Relaxed surfaces of AgPtCu2O4 (Pnnm)

Miller indices refer to the conventional cell with roughly a = 8.6 Å, b = 4.3 Å, c = 5.3 Å. A slab's termination, or an adsorbate's site, needn't be the most stable one. Unless it was free, the lattice is the bulk crystal's, which may come from another functional.

A (011) slab (6 Ag, 12 Cu, 24 O and 6 Pt atoms), relaxed in r2SCAN:
48
Lattice="6.8271 0 0 0 8.5259 0 0 0 24.2825" pbc="T T F"
O 0.216 1.363 7.368
O 3.63 2.897 7.368
Cu 5.365 2.082 7.486
Cu 1.951 2.178 7.486
Ag 0.607 4.38 8.747
O 2.41 5.41 8.686
O 5.823 7.377 8.686
Ag 4.021 8.407 8.748
Pt 0.55 0.032 8.855
Pt 3.964 4.229 8.855
O 2.231 1.056 9.042
O 5.645 3.205 9.041
O 4.362 5.506 10.337
Cu 2.651 6.379 10.322
Cu 6.065 6.408 10.322
O 0.949 7.281 10.337
Cu 2.58 2.104 10.637
Cu 5.994 2.158 10.636
O 4.294 1.287 10.661
O 0.88 2.976 10.661
O 6.429 5.444 11.985
O 3.016 7.345 11.985
Ag 1.219 0 12.141
Pt 4.633 0 12.141
Pt 1.219 4.263 12.141
Ag 4.633 4.263 12.141
O 6.25 1.181 12.297
O 2.836 3.082 12.297
O 1.558 5.55 13.621
Cu 3.271 6.368 13.646
Cu 6.685 6.422 13.646
O 4.971 7.239 13.622
O 1.489 1.245 13.945
O 4.903 3.02 13.946
Cu 3.201 2.117 13.961
Cu 6.614 2.147 13.961
O 3.62 5.321 15.241
O 0.207 7.47 15.24
Pt 5.301 4.297 15.428
Pt 1.888 8.494 15.427
Ag 5.244 0.119 15.535
Ag 1.831 4.146 15.535
O 3.442 1.149 15.596
O 0.028 3.116 15.597
Cu 0.487 6.348 16.797
Cu 3.9 6.444 16.797
O 5.635 5.629 16.914
O 2.222 7.163 16.914

A (011) slab with H2O added as an adsorbate (6 Ag, 12 Cu, 2 H, 25 O and 6 Pt atoms, net moment 0.1 μB), relaxed in r2SCAN with the first 26 atoms held:
51
Lattice="6.8271 0 0 0 8.5259 0 0 0 24.2825" pbc="T T F"
O 0.216 1.363 6.118
O 3.63 2.897 6.118
Cu 5.365 2.082 6.236
Cu 1.951 2.178 6.236
O 2.41 5.41 7.436
O 5.823 7.377 7.436
Ag 0.607 4.38 7.497
Ag 4.021 8.407 7.498
Pt 0.55 0.032 7.605
Pt 3.964 4.229 7.605
O 2.231 1.056 7.792
O 5.645 3.205 7.791
O 4.362 5.506 9.087
Cu 2.651 6.379 9.072
Cu 6.065 6.408 9.072
O 0.949 7.281 9.087
O 4.294 1.287 9.411
Cu 2.58 2.104 9.387
Cu 5.994 2.158 9.386
O 0.88 2.976 9.411
O 6.429 5.444 10.735
O 3.016 7.345 10.735
Ag 1.219 0 10.891
Pt 4.633 0 10.891
Pt 1.219 4.263 10.891
Ag 4.633 4.263 10.891
O 6.251 1.177 11.045
O 2.836 3.079 11.046
O 1.559 5.555 12.366
Cu 3.271 6.37 12.391
Cu 6.679 6.411 12.422
O 4.97 7.242 12.379
O 1.483 1.226 12.697
Cu 3.204 2.096 12.697
Cu 6.609 2.127 12.718
O 4.905 3.005 12.682
O 3.61 5.31 13.973
O 0.211 7.414 14.07
Ag 1.835 4.101 14.214
Pt 5.286 4.278 14.171
Pt 1.887 8.491 14.194
Ag 5.251 0.09 14.304
O 3.451 1.14 14.332
O 0.017 3.089 14.366
Cu 3.889 6.438 15.536
Cu 0.529 6.302 15.609
O 5.576 5.6 15.687
O 2.248 7.202 15.679
H 1.232 4.204 17.022
H 6.607 4.747 17.017
O 0.711 4.997 17.205

A (011) slab with H2O added as an adsorbate (6 Ag, 12 Cu, 2 H, 25 O and 6 Pt atoms, net moment 0.1 μB), relaxed in r2SCAN with the first 26 atoms held:
51
Lattice="6.8271 0 0 0 8.5259 0 0 0 24.2825" pbc="T T F"
O 0.216 1.363 6.118
O 3.63 2.897 6.118
Cu 5.365 2.082 6.236
Cu 1.951 2.178 6.236
O 2.41 5.41 7.436
O 5.823 7.377 7.436
Ag 0.607 4.38 7.497
Ag 4.021 8.407 7.498
Pt 0.55 0.032 7.605
Pt 3.964 4.229 7.605
O 2.231 1.056 7.792
O 5.645 3.205 7.791
O 4.362 5.506 9.087
Cu 2.651 6.379 9.072
Cu 6.065 6.408 9.072
O 0.949 7.281 9.087
O 4.294 1.287 9.411
Cu 2.58 2.104 9.387
Cu 5.994 2.158 9.386
O 0.88 2.976 9.411
O 6.429 5.444 10.735
O 3.016 7.345 10.735
Ag 1.219 0 10.891
Pt 4.633 0 10.891
Pt 1.219 4.263 10.891
Ag 4.633 4.263 10.891
O 6.251 1.178 11.044
O 2.836 3.081 11.044
O 1.559 5.546 12.374
Cu 3.27 6.368 12.395
Cu 6.681 6.411 12.418
O 4.97 7.24 12.377
O 1.484 1.235 12.693
Cu 3.203 2.107 12.697
Cu 6.61 2.135 12.713
O 4.904 3.013 12.682
O 3.613 5.314 13.984
O 0.215 7.427 14.053
Ag 1.836 4.105 14.249
Pt 5.287 4.282 14.174
Pt 1.893 8.504 14.19
Ag 5.252 0.1 14.295
O 3.455 1.154 14.334
O 0.012 3.094 14.356
Cu 3.896 6.447 15.538
Cu 0.53 6.334 15.595
O 5.589 5.601 15.7
O 2.256 7.219 15.684
H 6.617 4.884 17.095
O 0.744 5.084 17.233
H 0.818 5.57 18.061

A (011) slab with NH3 added as an adsorbate (6 Ag, 12 Cu, 3 H, 1 N, 24 O and 6 Pt atoms, net moment 0.1 μB), relaxed in r2SCAN with the first 26 atoms held:
52
Lattice="6.8271 0 0 0 8.5259 0 0 0 24.2825" pbc="T T F"
O 0.216 1.363 6.118
O 3.63 2.897 6.118
Cu 5.365 2.082 6.236
Cu 1.951 2.178 6.236
O 2.41 5.41 7.436
O 5.823 7.377 7.436
Ag 0.607 4.38 7.497
Ag 4.021 8.407 7.498
Pt 0.55 0.032 7.605
Pt 3.964 4.229 7.605
O 2.231 1.056 7.792
O 5.645 3.205 7.791
O 4.362 5.506 9.087
Cu 2.651 6.379 9.072
Cu 6.065 6.408 9.072
O 0.949 7.281 9.087
O 4.294 1.287 9.411
Cu 2.58 2.104 9.387
Cu 5.994 2.158 9.386
O 0.88 2.976 9.411
O 6.429 5.444 10.735
O 3.016 7.345 10.735
Ag 1.219 0 10.891
Pt 4.633 0 10.891
Pt 1.219 4.263 10.891
Ag 4.633 4.263 10.891
O 6.251 1.177 11.046
O 2.836 3.075 11.047
O 1.558 5.561 12.36
Cu 3.273 6.367 12.381
Cu 6.678 6.414 12.425
O 4.969 7.242 12.379
O 1.481 1.216 12.704
Cu 3.208 2.083 12.695
Cu 6.607 2.116 12.73
O 4.907 2.996 12.684
O 3.603 5.302 13.95
O 0.207 7.404 14.087
Ag 1.846 4.064 14.156
Pt 5.282 4.275 14.168
Pt 1.882 8.488 14.207
Ag 5.252 0.084 14.312
O 3.452 1.136 14.338
O 0.012 3.073 14.388
Cu 3.887 6.456 15.497
Cu 0.527 6.247 15.599
O 5.549 5.615 15.661
O 2.243 7.202 15.695
H 0.56 3.985 16.632
N 0.89 4.864 17.028
H 1.847 4.748 17.342
H 0.3 5.074 17.825
